Relaxed structures from a DFT study of gaseous Cu(CO)3; name: tricarbonylcopper

They can include metastable forms and fragments. An ion may have rearranged or come apart. Learned potentials proposed many of the starting structures.

The neutral form of Cu(CO)3 (3 C, 1 Cu and 3 O atoms, doublet), relaxed in ωB97X-D3(BJ):
7
pbc="F F F"
Cu 0.002 0.002 0
C 0.893 -1.069 -1.237
O 1.435 -1.724 -1.991
C -0.045 1.85 -0.226
O -0.076 2.978 -0.364
C -0.846 -0.78 1.464
O -1.364 -1.257 2.355

The cation of Cu(CO)3 (3 C, 1 Cu and 3 O atoms, charge +1, singlet), relaxed in ωB97X-D3(BJ):
7
pbc="F F F"
Cu 0.002 0.001 0
C 0.957 -1.126 -1.312
O 1.496 -1.763 -2.053
C -0.064 1.962 -0.24
O -0.102 3.069 -0.376
C -0.892 -0.835 1.553
O -1.397 -1.308 2.428

The anion of Cu(CO)3 (3 C, 1 Cu and 3 O atoms, charge -1, singlet), relaxed in ωB97X-D3(BJ):
7
pbc="F F F"
Cu -0.002 0 -0.001
C 0.901 -1.038 -1.2
O 1.475 -1.695 -1.959
C 0.041 1.817 -0.154
O 0.069 2.97 -0.251
C -0.943 -0.78 1.353
O -1.539 -1.274 2.213
